Relaxed point defects in Al4SiC4 (Pnma)

Each is one defect in a periodic cell, named by the atoms that it adds and removes. Nearby atoms may have rearranged, and its site needn't be the most stable one. Unless it was free, the lattice is the bulk crystal's, which may come from another functional.

One C vacancy (Al64C63Si16, charge -4), loosely relaxed in r2SCAN:
143
Lattice="0 6.5269 -5.6898 0 -6.5269 -5.6898 -21.6514 0 0" pbc="T T T"
Al -20.713 -0.635 -10.761
C -16.343 0.816 -9.958
Al -14.29 0.817 -9.967
C -10.855 0.816 -9.958
Si -7.352 0.817 -9.981
Si -18.294 0.816 -9.942
C -5.474 0.816 -9.947
Al -3.16 0.817 -9.95
C -7.931 -0.813 -9.079
Al -0.976 -0.665 -9.074
Al -0.976 2.298 -9.072
C -7.931 2.446 -9.079
Al -9.854 -0.812 -9.037
Al -5.134 -0.8 -9.007
Al -9.855 2.445 -9.036
Al -5.135 2.433 -9.007
C -2.978 -0.848 -8.91
C -2.979 2.481 -8.91
Al -20.679 0.815 -8.257
Al -20.703 -2.384 -8.116
C -18.716 -2.431 -8.145
Al -16.455 -2.445 -8.059
C -18.671 0.816 -8.112
Al -16.482 0.816 -8.06
Al -11.805 -2.45 -8.032
C -13.734 -2.445 -7.995
C -13.735 0.816 -8.001
Al -11.807 0.817 -8.041
C -21.62 -4.047 -7.217
Al -18.377 -4.067 -7.121
C -16.188 -4.077 -7.125
Si -14.295 -4.077 -7.093
C -10.802 -4.076 -7.112
Al -7.38 -4.115 -7.117
C -5.317 -4.076 -7.114
Si -3.39 -4.058 -7.133
Al -18.337 -0.813 -7.083
C -16.18 -0.815 -7.12
Si -14.287 -0.813 -7.12
C -10.803 -0.816 -7.103
Al -7.391 -0.816 -7.141
C -5.315 -0.818 -7.101
Si -3.386 -0.83 -7.097
Al -18.337 2.445 -7.085
C -16.18 2.448 -7.12
Si -14.287 2.445 -7.119
C -10.803 2.449 -7.103
Al -7.391 2.449 -7.141
C -5.316 2.451 -7.101
Si -3.386 2.462 -7.097
C -21.612 -0.857 -7.029
C -21.613 2.49 -7.03
C -2.951 -5.71 -6.271
Al -5.498 -2.451 -6.15
C -2.861 -2.462 -6.231
Al -0.884 -2.518 -6.161
Al -5.472 0.816 -6.155
C -2.865 0.816 -6.24
Al -0.89 0.816 -6.234
Al -5.497 4.084 -6.15
C -2.862 4.094 -6.231
Al -0.885 4.15 -6.161
Al -9.81 -5.711 -6.144
C -7.903 -5.711 -6.084
Al -5.23 -5.711 -6.136
Al -9.777 -2.45 -6.148
C -7.842 -2.453 -6.091
Al -9.79 0.816 -6.144
C -7.855 0.816 -6.092
Al -9.777 4.083 -6.147
C -7.842 4.086 -6.091
Al -0.935 -5.711 -6.023
C -13.771 -4.082 -5.295
C -13.806 -0.818 -5.288
C -13.806 2.451 -5.288
C -13.773 5.715 -5.295
C -18.703 -4.054 -5.164
Al -16.37 -4.078 -5.235
Al -11.856 -4.079 -5.236
Al -20.729 -0.835 -5.175
Al -16.166 -0.814 -5.225
Al -11.87 -0.821 -5.235
Al -16.169 2.446 -5.225
Al -20.729 2.467 -5.176
Al -11.87 2.454 -5.234
C -18.703 5.686 -5.163
Al -16.361 5.71 -5.235
Al -11.857 5.711 -5.236
Al -20.714 -4.26 -5.072
C -18.763 -0.81 -5.136
C -18.763 2.442 -5.137
Al -14.27 -2.475 -4.259
Si -7.364 -2.456 -4.257
C -5.472 -2.456 -4.253
Si -18.256 -2.428 -4.266
C -16.332 -2.442 -4.266
C -10.848 -2.444 -4.276
Al -3.322 -2.449 -4.294
C -0.026 -2.43 -4.262
Si -18.257 0.816 -4.269
C -16.337 0.816 -4.266
C -10.855 0.816 -4.275
Si -7.366 0.817 -4.266
C -5.469 0.816 -4.258
Al -3.319 0.816 -4.299
C -0.035 0.816 -4.268
Si -18.255 4.061 -4.267
C -16.332 4.074 -4.266
Al -14.269 4.107 -4.259
C -10.848 4.077 -4.276
Si -7.363 4.088 -4.257
C -5.472 4.089 -4.253
Al -3.322 4.082 -4.294
C -0.025 4.061 -4.262
Al -14.254 0.817 -4.239
C -7.919 -0.813 -3.385
C -7.919 2.446 -3.385
Al -9.849 -0.816 -3.345
Al -5.195 -0.82 -3.322
C -2.956 -0.816 -3.261
Al -0.984 -0.839 -3.315
Al -9.849 2.448 -3.344
C -2.955 2.448 -3.263
Al -5.196 2.452 -3.322
Al -0.984 2.471 -3.316
C -18.716 -2.463 -2.454
C -18.725 0.816 -2.452
Al -20.703 -2.509 -2.426
Al -16.455 -2.449 -2.37
Al -20.715 0.816 -2.375
Al -16.469 0.816 -2.365
C -13.735 -2.45 -2.305
Al -11.805 -2.444 -2.343
C -13.735 0.817 -2.296
Al -11.807 0.816 -2.345
C -21.621 -0.847 -1.527
Al -18.374 -0.827 -1.43
C -16.187 -0.817 -1.436
Si -14.294 -0.817 -1.405
C -10.803 -0.819 -1.422
Al -7.379 -0.779 -1.427
C -5.317 -0.818 -1.424
Si -3.39 -0.836 -1.441

One C vacancy (Al64C63Si16, charge +2), loosely relaxed in r2SCAN:
143
Lattice="0 6.5269 -5.6898 0 -6.5269 -5.6898 -21.6514 0 0" pbc="T T T"
Si -18.503 0.815 -9.966
C -10.905 0.817 -9.966
Si -7.39 0.816 -9.95
Al -3.394 0.816 -9.98
C -0.003 0.816 -9.952
Al -13.852 0.817 -9.938
C -5.49 0.816 -9.945
C -7.94 -0.815 -9.08
C -7.94 2.447 -9.08
Al -9.865 -0.821 -9.038
Al -5.268 -0.815 -8.998
Al -1.041 -0.821 -8.987
Al -5.268 2.447 -8.998
Al -9.864 2.454 -9.038
Al -1.04 2.453 -8.987
C -2.968 -0.816 -8.934
C -2.967 2.448 -8.934
C -18.666 0.816 -8.151
Al -16.393 0.816 -8.182
Al -20.622 -2.45 -8.086
C -18.672 -2.453 -8.135
Al -16.383 -2.471 -8.056
Al -20.654 0.816 -8.072
C -13.734 -2.458 -7.993
Al -11.791 -2.452 -8.032
C -13.721 0.816 -7.991
Al -11.757 0.816 -7.995
C -16.165 -0.794 -7.182
C -16.166 2.427 -7.182
C -21.602 -4.077 -7.119
Al -18.267 -4.089 -7.096
C -16.171 -4.109 -7.074
Si -14.268 -4.089 -7.125
C -10.818 -4.075 -7.103
Al -7.433 -4.08 -7.134
C -5.338 -4.079 -7.1
Si -3.438 -4.077 -7.105
C -21.6 -0.811 -7.125
Al -18.254 -0.825 -7.096
Si -14.262 -0.824 -7.133
C -10.814 -0.816 -7.101
Al -7.429 -0.814 -7.136
C -5.338 -0.815 -7.101
Si -3.44 -0.814 -7.106
C -21.6 2.443 -7.125
C -10.814 2.448 -7.101
Al -7.429 2.446 -7.136
C -5.338 2.447 -7.101
Si -3.439 2.447 -7.106
Al -18.255 2.457 -7.095
Si -14.263 2.456 -7.133
Al -5.555 -5.711 -6.153
C -2.893 -5.711 -6.234
Al -0.97 -5.711 -6.204
Al -5.56 -2.446 -6.153
C -2.892 -2.444 -6.234
Al -0.969 -2.44 -6.198
Al -5.555 0.816 -6.151
C -2.895 0.816 -6.232
Al -0.972 0.816 -6.186
Al -5.559 4.079 -6.153
C -2.891 4.077 -6.234
Al -0.969 4.073 -6.198
Al -9.791 -5.711 -6.147
C -7.863 -5.711 -6.087
Al -9.78 -2.436 -6.147
C -7.855 -2.446 -6.089
Al -9.779 0.816 -6.127
C -7.854 0.816 -6.086
Al -9.779 4.068 -6.147
C -7.854 4.078 -6.089
C -13.814 -4.078 -5.285
Al -11.828 -4.044 -5.259
Al -16.09 -0.818 -5.255
C -13.814 -0.816 -5.308
Al -16.09 2.45 -5.255
C -13.813 2.448 -5.308
C -13.812 5.712 -5.285
Al -11.826 5.676 -5.259
Al -16.055 -4.157 -5.168
Al -20.717 -4.067 -5.198
Al -20.685 -0.813 -5.189
C -18.741 -0.818 -5.156
Al -11.862 -0.812 -5.243
Al -20.684 2.446 -5.189
Al -11.861 2.444 -5.242
C -18.74 2.451 -5.155
Al -20.716 5.7 -5.198
Al -16.054 5.789 -5.168
C -18.743 -4.086 -5.142
C -18.741 5.717 -5.144
C -16.313 -2.476 -4.282
Si -18.211 -2.434 -4.265
C -10.877 -2.444 -4.28
Si -7.389 -2.447 -4.26
C -5.489 -2.448 -4.255
Al -3.395 -2.446 -4.29
C -0.005 -2.448 -4.263
Si -18.21 0.816 -4.281
C -16.311 0.816 -4.291
Al -14.221 0.816 -4.252
C -10.876 0.816 -4.277
Si -7.387 0.816 -4.259
C -5.488 0.816 -4.253
Al -3.395 0.816 -4.287
C -0.01 0.817 -4.261
Si -18.21 4.066 -4.263
C -16.312 4.107 -4.282
C -10.877 4.076 -4.28
Si -7.389 4.079 -4.26
C -5.489 4.08 -4.255
Al -3.395 4.078 -4.29
C -0.005 4.08 -4.263
Al -14.219 -2.431 -4.244
Al -14.218 4.064 -4.245
Al -9.863 -0.815 -3.352
C -7.938 -0.816 -3.388
Al -9.863 2.447 -3.352
C -7.938 2.448 -3.389
Al -5.271 -0.816 -3.307
Al -1.036 -0.812 -3.3
Al -5.271 2.448 -3.307
Al -1.036 2.446 -3.3
C -2.964 -0.816 -3.242
C -2.964 2.449 -3.242
C -18.674 0.817 -2.454
Al -20.622 -2.444 -2.397
C -18.671 -2.442 -2.445
Al -16.384 -2.423 -2.367
Al -20.621 0.817 -2.403
Al -16.392 0.816 -2.392
C -13.734 -2.436 -2.302
Al -11.791 -2.442 -2.342
C -13.729 0.817 -2.301
Al -11.789 0.816 -2.348
C -21.601 -0.818 -1.429
Al -18.266 -0.805 -1.407
C -16.17 -0.786 -1.384
Si -14.267 -0.805 -1.435
C -10.817 -0.82 -1.413
Al -7.433 -0.815 -1.444
C -5.338 -0.816 -1.41
Si -3.438 -0.817 -1.415

One C vacancy (Al64C63Si16, charge -2), loosely relaxed in r2SCAN:
143
Lattice="0 6.5269 -5.6898 0 -6.5269 -5.6898 -21.6514 0 0" pbc="T T T"
Si -18.275 0.816 -9.962
C -16.349 0.816 -9.964
C -10.855 0.817 -9.967
Si -7.362 0.817 -9.956
Al -3.302 0.816 -9.984
Al -14.25 0.816 -9.927
C -5.459 0.817 -9.949
C -7.921 -0.814 -9.082
C -7.922 2.448 -9.082
Al -9.854 -0.815 -9.041
Al -5.198 -0.811 -9.008
Al -0.917 -0.817 -8.98
Al -9.854 2.448 -9.041
Al -5.195 2.444 -9.007
Al -0.918 2.45 -8.981
C -2.913 -0.812 -8.933
C -2.913 2.444 -8.933
Al -20.657 -2.437 -8.098
C -18.697 -2.443 -8.132
Al -16.482 -2.446 -8.062
Al -20.722 0.817 -8.119
C -18.724 0.816 -8.133
Al -16.465 0.816 -8.065
C -13.725 -2.447 -7.989
Al -11.795 -2.447 -8.031
C -13.725 0.816 -7.986
Al -11.794 0.816 -8.029
C -21.616 -4.04 -7.232
Al -18.343 -4.079 -7.078
C -16.19 -4.078 -7.124
Si -14.289 -4.079 -7.122
C -10.798 -4.079 -7.104
Al -7.397 -4.077 -7.14
C -5.313 -4.081 -7.111
Si -3.395 -4.084 -7.111
Al -18.335 -0.809 -7.084
C -16.188 -0.814 -7.124
Si -14.29 -0.817 -7.115
C -10.795 -0.816 -7.105
Al -7.398 -0.817 -7.136
C -5.305 -0.815 -7.111
Si -3.384 -0.815 -7.11
Al -18.334 2.441 -7.085
C -16.187 2.447 -7.124
Si -14.29 2.449 -7.115
C -10.795 2.448 -7.105
Al -7.398 2.45 -7.137
C -5.305 2.449 -7.111
Si -3.384 2.45 -7.11
C -21.619 -0.861 -7.017
C -21.619 2.494 -7.017
Al -5.492 -5.71 -6.155
C -2.858 -5.711 -6.243
Al -0.873 -5.711 -6.196
C -2.879 -2.455 -6.239
Al -0.925 -2.474 -6.185
Al -5.475 -2.449 -6.155
Al -5.488 0.817 -6.156
C -2.87 0.817 -6.236
Al -0.916 0.817 -6.176
Al -5.477 4.082 -6.155
C -2.878 4.088 -6.238
Al -0.924 4.106 -6.184
Al -9.783 -5.71 -6.142
C -7.844 -5.71 -6.092
Al -9.783 -2.448 -6.143
C -7.844 -2.448 -6.092
Al -9.781 0.816 -6.144
C -7.842 0.817 -6.094
Al -9.782 4.08 -6.143
C -7.843 4.08 -6.092
C -13.812 -4.079 -5.289
C -13.806 -0.817 -5.289
C -13.806 2.448 -5.289
C -13.811 5.712 -5.289
Al -16.131 -4.083 -5.227
Al -11.871 -4.078 -5.24
Al -20.718 -0.834 -5.166
Al -16.174 -0.819 -5.226
Al -11.868 -0.815 -5.239
Al -11.868 2.447 -5.239
Al -20.718 2.467 -5.166
Al -16.173 2.451 -5.226
Al -16.132 5.715 -5.227
Al -11.87 5.71 -5.239
Al -20.812 -4.125 -5.149
C -18.822 -4.09 -5.137
C -18.765 -0.817 -5.135
C -18.764 2.45 -5.135
C -18.821 5.721 -5.138
Al -20.811 5.757 -5.15
Si -18.262 -2.46 -4.274
C -16.344 -2.455 -4.274
C -5.463 -2.451 -4.257
Al -3.321 -2.456 -4.292
C -10.854 -2.449 -4.278
Si -7.362 -2.447 -4.267
C -0.038 -2.4 -4.258
Si -18.246 0.817 -4.27
C -16.333 0.816 -4.269
C -10.852 0.816 -4.278
Si -7.365 0.816 -4.266
C -5.47 0.817 -4.259
Al -3.338 0.816 -4.297
C -0.032 0.816 -4.265
C -0.038 4.032 -4.257
Si -18.261 4.092 -4.274
C -16.343 4.088 -4.273
C -10.853 4.081 -4.278
Si -7.362 4.08 -4.266
C -5.463 4.084 -4.257
Al -3.321 4.089 -4.291
Al -14.253 -2.444 -4.24
Al -14.255 0.816 -4.244
Al -14.253 4.076 -4.241
Al -9.857 -0.816 -3.351
C -7.926 -0.816 -3.393
Al -9.856 2.448 -3.352
C -7.926 2.449 -3.394
Al -5.184 -0.817 -3.32
C -2.962 -0.815 -3.253
Al -1 -0.828 -3.318
Al -5.183 2.45 -3.32
C -2.963 2.448 -3.253
Al -1 2.461 -3.318
Al -20.657 -2.458 -2.409
C -18.697 -2.452 -2.443
Al -16.481 -2.449 -2.372
Al -20.665 0.816 -2.427
C -18.702 0.816 -2.446
Al -16.474 0.816 -2.369
C -13.725 -2.447 -2.299
Al -11.795 -2.447 -2.341
C -13.725 0.816 -2.3
Al -11.795 0.816 -2.342
C -21.615 -0.855 -1.543
Al -18.343 -0.815 -1.389
C -16.19 -0.817 -1.434
Si -14.289 -0.816 -1.432
C -10.797 -0.815 -1.413
Al -7.397 -0.816 -1.449
C -5.313 -0.812 -1.421
Si -3.395 -0.811 -1.421

One C vacancy (Al64C63Si16, charge -3, atomic moments summing to 0.4 μB), loosely relaxed in r2SCAN:
143
Lattice="0 6.5269 -5.6898 0 -6.5269 -5.6898 -21.6514 0 0" pbc="T T T"
C -16.334 0.816 -9.96
Al -14.274 0.817 -9.958
C -10.857 0.816 -9.959
Si -7.357 0.816 -9.982
Al -3.222 0.816 -9.954
Si -18.268 0.815 -9.944
C -5.472 0.816 -9.95
C -7.93 -0.814 -9.083
Al -0.98 -0.761 -9.092
C -7.929 2.447 -9.083
Al -0.98 2.393 -9.092
Al -9.856 -0.813 -9.041
Al -5.167 -0.805 -9.007
Al -9.855 2.446 -9.041
Al -5.168 2.438 -9.007
C -2.969 -0.843 -8.916
C -2.969 2.475 -8.916
Al -20.641 0.816 -8.27
Al -20.675 -2.408 -8.099
C -18.704 -2.435 -8.139
Al -16.437 -2.446 -8.061
C -18.653 0.816 -8.113
Al -16.464 0.816 -8.06
C -13.73 -2.447 -7.994
Al -11.8 -2.449 -8.032
C -13.728 0.817 -7.997
Al -11.801 0.816 -8.04
C -21.613 -4.06 -7.167
Al -18.344 -4.072 -7.112
C -16.183 -4.078 -7.125
Si -14.288 -4.078 -7.097
C -10.803 -4.075 -7.109
Al -7.392 -4.115 -7.119
C -5.327 -4.072 -7.114
Si -3.406 -4.058 -7.132
C -21.624 -0.842 -7.074
Al -18.311 -0.813 -7.081
C -16.172 -0.816 -7.121
Si -14.279 -0.814 -7.123
C -10.799 -0.817 -7.104
Al -7.404 -0.814 -7.145
C -5.32 -0.817 -7.104
Si -3.398 -0.827 -7.097
Al -18.312 2.446 -7.081
C -16.172 2.449 -7.121
Si -14.279 2.447 -7.122
C -10.799 2.45 -7.105
Al -7.404 2.447 -7.145
C -5.32 2.45 -7.104
C -21.624 2.474 -7.073
Si -3.398 2.459 -7.098
C -2.97 -5.711 -6.268
C -2.869 -2.459 -6.235
Al -0.908 -2.492 -6.174
Al -5.533 -2.448 -6.155
Al -5.494 0.816 -6.157
C -2.873 0.816 -6.24
Al -0.908 0.816 -6.243
Al -5.532 4.081 -6.155
C -2.869 4.091 -6.235
Al -0.908 4.125 -6.174
Al -9.812 -5.711 -6.142
C -7.902 -5.711 -6.084
Al -5.26 -5.711 -6.145
Al -9.778 -2.451 -6.147
C -7.841 -2.451 -6.092
Al -9.792 0.816 -6.144
C -7.855 0.816 -6.094
Al -9.778 4.083 -6.147
C -7.841 4.084 -6.091
Al -0.979 -5.71 -5.995
C -13.778 -4.081 -5.293
C -13.805 -0.817 -5.289
C -13.804 2.449 -5.289
C -13.78 5.714 -5.293
C -18.72 -4.061 -5.157
Al -16.307 -4.077 -5.231
Al -11.857 -4.077 -5.235
Al -20.724 -0.812 -5.181
Al -16.131 -0.813 -5.225
Al -11.867 -0.821 -5.238
Al -20.723 2.445 -5.181
Al -16.133 2.445 -5.225
Al -11.867 2.453 -5.238
C -18.722 5.694 -5.157
Al -16.299 5.709 -5.231
Al -11.859 5.71 -5.235
Al -20.721 -4.165 -5.067
C -18.766 -0.81 -5.139
C -18.765 2.443 -5.138
Al -20.722 5.797 -5.067
Al -14.256 -2.47 -4.255
Si -7.371 -2.451 -4.256
C -5.475 -2.454 -4.257
Si -18.245 -2.428 -4.266
C -16.328 -2.44 -4.268
C -10.848 -2.444 -4.277
Al -3.346 -2.446 -4.299
C -0.025 -2.375 -4.256
Si -18.247 0.816 -4.272
C -16.331 0.816 -4.269
C -10.856 0.816 -4.276
Si -7.373 0.816 -4.268
C -5.475 0.816 -4.261
Al -3.339 0.817 -4.298
C -0.034 0.816 -4.263
C -0.025 4.007 -4.256
Si -18.245 4.062 -4.267
C -16.328 4.073 -4.268
Al -14.256 4.101 -4.255
C -10.848 4.076 -4.277
Si -7.371 4.084 -4.256
C -5.475 4.086 -4.257
Al -3.346 4.078 -4.299
Al -14.241 0.817 -4.237
C -7.923 -0.811 -3.385
C -7.923 2.444 -3.386
Al -9.853 -0.815 -3.344
Al -5.218 -0.818 -3.322
C -2.959 -0.816 -3.26
Al -0.993 -0.815 -3.302
Al -9.853 2.447 -3.344
C -2.959 2.449 -3.26
Al -0.993 2.447 -3.302
Al -5.218 2.45 -3.322
C -18.715 0.816 -2.45
Al -20.675 -2.486 -2.409
C -18.704 -2.459 -2.449
Al -16.437 -2.449 -2.372
Al -20.692 0.816 -2.355
Al -16.447 0.816 -2.371
C -13.73 -2.447 -2.305
Al -11.8 -2.445 -2.342
C -13.732 0.816 -2.295
Al -11.803 0.816 -2.343
C -21.614 -0.834 -1.477
Al -18.343 -0.822 -1.421
C -16.183 -0.816 -1.435
Si -14.288 -0.816 -1.408
C -10.804 -0.819 -1.419
Al -7.391 -0.779 -1.429
C -5.327 -0.822 -1.425
Si -3.406 -0.837 -1.443

One C vacancy (Al64C63Si16, charge +1, atomic moments summing to 0.4 μB), relaxed in r2SCAN:
143
Lattice="0 6.5269 -5.6898 0 -6.5269 -5.6898 -21.6514 0 0" pbc="T T T"
Si -18.414 0.816 -9.973
C -10.864 0.816 -9.966
Si -7.387 0.816 -9.951
Al -3.393 0.816 -9.981
C -0.036 0.816 -9.952
Al -13.953 0.816 -9.928
C -5.488 0.816 -9.947
C -7.93 -0.816 -9.08
C -7.93 2.449 -9.08
Al -9.855 -0.824 -9.037
Al -5.266 -0.815 -8.999
Al -1.045 -0.823 -8.984
Al -5.266 2.448 -8.999
Al -9.855 2.456 -9.037
Al -1.045 2.455 -8.983
C -2.975 -0.816 -8.933
C -2.975 2.448 -8.934
Al -16.418 0.816 -8.242
Al -20.621 -2.452 -8.086
C -18.673 -2.451 -8.137
Al -16.385 -2.471 -8.053
Al -20.658 0.816 -8.081
C -18.703 0.816 -8.138
C -13.731 -2.455 -7.993
Al -11.789 -2.452 -8.031
C -13.679 0.816 -7.976
Al -11.743 0.816 -8.007
C -16.163 -0.781 -7.196
C -16.163 2.414 -7.196
C -21.621 -4.079 -7.125
Al -18.268 -4.083 -7.081
C -16.167 -4.11 -7.056
Si -14.26 -4.085 -7.114
C -10.8 -4.077 -7.107
Al -7.432 -4.079 -7.135
C -5.339 -4.079 -7.102
Si -3.441 -4.078 -7.108
C -21.618 -0.817 -7.123
Al -18.258 -0.813 -7.1
Si -14.259 -0.81 -7.136
C -10.796 -0.821 -7.101
Al -7.43 -0.814 -7.136
C -5.34 -0.815 -7.102
Si -3.441 -0.815 -7.106
C -21.617 2.45 -7.123
Al -18.258 2.445 -7.1
Si -14.259 2.443 -7.136
Al -7.431 2.446 -7.136
C -5.34 2.447 -7.102
Si -3.441 2.447 -7.106
C -10.796 2.453 -7.101
Al -5.554 -5.711 -6.154
C -2.902 -5.711 -6.236
Al -0.976 -5.711 -6.207
Al -5.56 -2.447 -6.154
C -2.898 -2.446 -6.235
Al -0.973 -2.44 -6.2
Al -5.558 0.816 -6.153
C -2.896 0.816 -6.234
Al -0.969 0.816 -6.184
Al -5.56 4.079 -6.154
C -2.898 4.078 -6.235
Al -0.973 4.072 -6.2
Al -9.785 -5.711 -6.148
C -7.855 -5.711 -6.088
Al -9.778 -2.436 -6.147
C -7.85 -2.446 -6.089
Al -9.781 0.816 -6.124
C -7.852 0.816 -6.087
Al -9.779 4.068 -6.147
C -7.85 4.079 -6.089
C -13.776 -4.07 -5.29
Al -11.819 -4.058 -5.252
Al -16.098 -0.823 -5.261
C -13.813 -0.817 -5.305
C -13.814 2.449 -5.305
Al -16.098 2.455 -5.261
C -13.776 5.702 -5.29
Al -11.82 5.69 -5.252
Al -20.729 -4.072 -5.195
C -18.786 -4.07 -5.151
Al -20.683 -0.818 -5.189
C -18.739 -0.82 -5.152
Al -11.864 -0.816 -5.244
Al -11.863 2.448 -5.244
Al -20.682 2.451 -5.189
C -18.739 2.452 -5.152
Al -20.729 5.704 -5.195
C -18.786 5.702 -5.151
Al -16.042 -4.208 -5.136
Al -16.042 5.84 -5.136
Si -18.214 -2.451 -4.273
C -16.311 -2.491 -4.284
C -10.86 -2.444 -4.278
Si -7.386 -2.446 -4.26
C -5.487 -2.447 -4.256
Al -3.395 -2.446 -4.291
C -0.026 -2.445 -4.26
Si -18.211 0.816 -4.276
C -16.312 0.816 -4.287
Al -14.226 0.816 -4.25
C -10.868 0.816 -4.279
Si -7.385 0.816 -4.259
C -5.487 0.816 -4.255
Al -3.395 0.816 -4.29
C -0.015 0.816 -4.262
Si -18.215 4.083 -4.273
C -16.312 4.123 -4.284
C -10.86 4.077 -4.278
Si -7.386 4.078 -4.26
C -5.487 4.08 -4.257
Al -3.395 4.079 -4.291
C -0.026 4.077 -4.26
Al -14.219 -2.439 -4.249
Al -14.219 4.071 -4.249
Al -9.861 -0.816 -3.352
C -7.933 -0.815 -3.389
Al -9.861 2.449 -3.353
C -7.933 2.447 -3.389
Al -5.268 -0.816 -3.309
Al -1.038 -0.815 -3.302
Al -5.268 2.448 -3.309
Al -1.038 2.447 -3.302
C -2.971 -0.815 -3.244
C -2.971 2.448 -3.244
Al -20.621 -2.443 -2.396
C -18.673 -2.443 -2.447
Al -16.385 -2.423 -2.364
Al -20.621 0.816 -2.399
C -18.675 0.816 -2.447
Al -16.393 0.816 -2.381
C -13.731 -2.44 -2.303
Al -11.789 -2.442 -2.341
C -13.724 0.816 -2.299
Al -11.786 0.816 -2.344
C -21.621 -0.815 -1.436
Al -18.268 -0.812 -1.391
C -16.167 -0.785 -1.366
Si -14.26 -0.81 -1.424
C -10.8 -0.817 -1.416
Al -7.432 -0.815 -1.445
C -5.339 -0.816 -1.412
Si -3.441 -0.817 -1.418

One Al vacancy (Al63C64Si16, charge -3), relaxed in r2SCAN:
143
Lattice="0 6.5269 -5.6898 0 -6.5269 -5.6898 -21.6514 0 0" pbc="T T T"
C -0.173 0.816 -10.09
C -16.303 0.816 -9.985
C -10.836 0.816 -9.969
Si -7.363 0.815 -9.955
Al -3.304 0.816 -9.973
Si -18.257 0.816 -9.92
Al -14.257 0.815 -9.932
C -5.465 0.816 -9.945
C -7.915 -0.815 -9.075
C -7.915 2.447 -9.076
Al -9.846 -0.817 -9.04
Al -5.194 -0.805 -8.994
Al -9.846 2.449 -9.041
Al -5.194 2.437 -8.994
C -2.924 -0.807 -8.915
Al -0.919 -0.709 -8.907
Al -0.92 2.34 -8.905
C -2.924 2.438 -8.914
C -18.712 -2.45 -8.138
Al -16.473 -2.426 -8.063
C -18.564 0.816 -8.149
Al -16.513 0.816 -8.07
Al -20.672 -2.396 -8.049
C -13.707 -2.45 -7.999
Al -11.786 -2.448 -8.034
C -13.687 0.815 -7.994
Al -11.774 0.815 -8.032
C -21.644 -4.096 -7.138
Al -18.311 -4.077 -7.092
C -16.182 -4.072 -7.137
Si -14.28 -4.071 -7.122
C -10.788 -4.082 -7.107
Al -7.397 -4.078 -7.126
C -5.335 -4.08 -7.119
Si -3.432 -4.085 -7.12
Al -18.394 -0.768 -7.129
C -16.14 -0.816 -7.133
Si -14.272 -0.811 -7.119
C -10.774 -0.818 -7.103
Al -7.399 -0.832 -7.129
C -5.311 -0.812 -7.098
Si -3.39 -0.803 -7.098
Al -18.394 2.399 -7.128
C -16.14 2.447 -7.133
Si -14.272 2.442 -7.12
C -10.774 2.449 -7.104
C -5.311 2.444 -7.098
Si -3.39 2.434 -7.098
Al -7.399 2.464 -7.13
C -0.078 -0.948 -7.032
C -0.078 2.579 -7.03
C -2.946 -5.711 -6.258
Al -0.839 0.815 -6.317
Al -5.457 -5.711 -6.152
Al -0.994 -5.711 -6.233
C -2.941 -2.472 -6.218
Al -0.988 -2.497 -6.159
Al -5.535 0.816 -6.154
C -2.832 0.815 -6.235
C -2.942 4.104 -6.218
Al -0.988 4.129 -6.159
Al -9.784 -5.711 -6.143
C -7.849 -5.711 -6.086
Al -9.785 -2.45 -6.14
C -7.853 -2.451 -6.084
Al -5.42 -2.451 -6.145
Al -9.773 0.816 -6.143
C -7.832 0.816 -6.09
Al -9.786 4.081 -6.14
C -7.853 4.082 -6.084
Al -5.42 4.082 -6.145
C -13.793 -4.075 -5.297
Al -16.205 -0.82 -5.25
C -13.78 -0.815 -5.29
C -13.78 2.446 -5.29
Al -16.201 2.451 -5.25
C -13.793 5.706 -5.297
C -18.779 -4.083 -5.154
Al -16.166 -4.084 -5.235
Al -11.864 -4.079 -5.237
Al -20.726 -0.838 -5.237
C -18.773 -0.82 -5.152
Al -11.855 -0.814 -5.236
C -18.773 2.45 -5.152
Al -11.855 2.446 -5.237
Al -20.725 2.468 -5.236
C -18.779 5.714 -5.154
Al -16.166 5.715 -5.235
Al -11.865 5.71 -5.237
Al -20.73 -4.142 -5.141
Al -20.73 5.774 -5.143
Si -18.259 -2.454 -4.278
Si -7.363 -2.454 -4.268
Al -3.329 -2.468 -4.263
C -16.341 -2.449 -4.277
Al -14.252 -2.441 -4.251
C -10.836 -2.45 -4.275
Si -18.255 0.815 -4.28
C -16.341 0.816 -4.283
Al -14.254 0.815 -4.261
C -10.831 0.816 -4.275
Si -7.368 0.816 -4.258
C -5.464 0.816 -4.261
Al -3.322 0.816 -4.306
C -0.018 0.815 -4.253
Si -18.259 4.086 -4.279
C -16.341 4.08 -4.277
C -10.836 4.081 -4.275
Si -7.363 4.086 -4.268
Al -3.329 4.099 -4.263
C -5.466 -2.459 -4.248
C -0.034 -2.473 -4.241
Al -14.252 4.073 -4.25
C -5.466 4.091 -4.248
C -0.035 4.104 -4.242
C -7.915 -0.818 -3.387
C -7.915 2.45 -3.388
Al -9.847 -0.815 -3.346
Al -5.217 -0.818 -3.326
Al -0.993 -0.832 -3.305
Al -9.847 2.447 -3.346
Al -5.217 2.449 -3.326
Al -0.993 2.463 -3.306
C -2.955 -0.817 -3.247
C -2.954 2.448 -3.247
Al -20.672 -2.501 -2.358
Al -16.472 -2.469 -2.372
C -18.712 -2.446 -2.447
Al -20.653 0.816 -2.398
C -18.7 0.816 -2.448
Al -16.441 0.816 -2.383
C -13.708 -2.446 -2.309
Al -11.786 -2.447 -2.345
C -13.73 0.816 -2.307
Al -11.799 0.816 -2.344
C -21.644 -0.799 -1.448
Al -18.311 -0.818 -1.402
C -16.182 -0.823 -1.447
Si -14.28 -0.825 -1.433
C -10.788 -0.813 -1.417
Al -7.397 -0.818 -1.436
C -5.335 -0.816 -1.429
Si -3.432 -0.81 -1.43
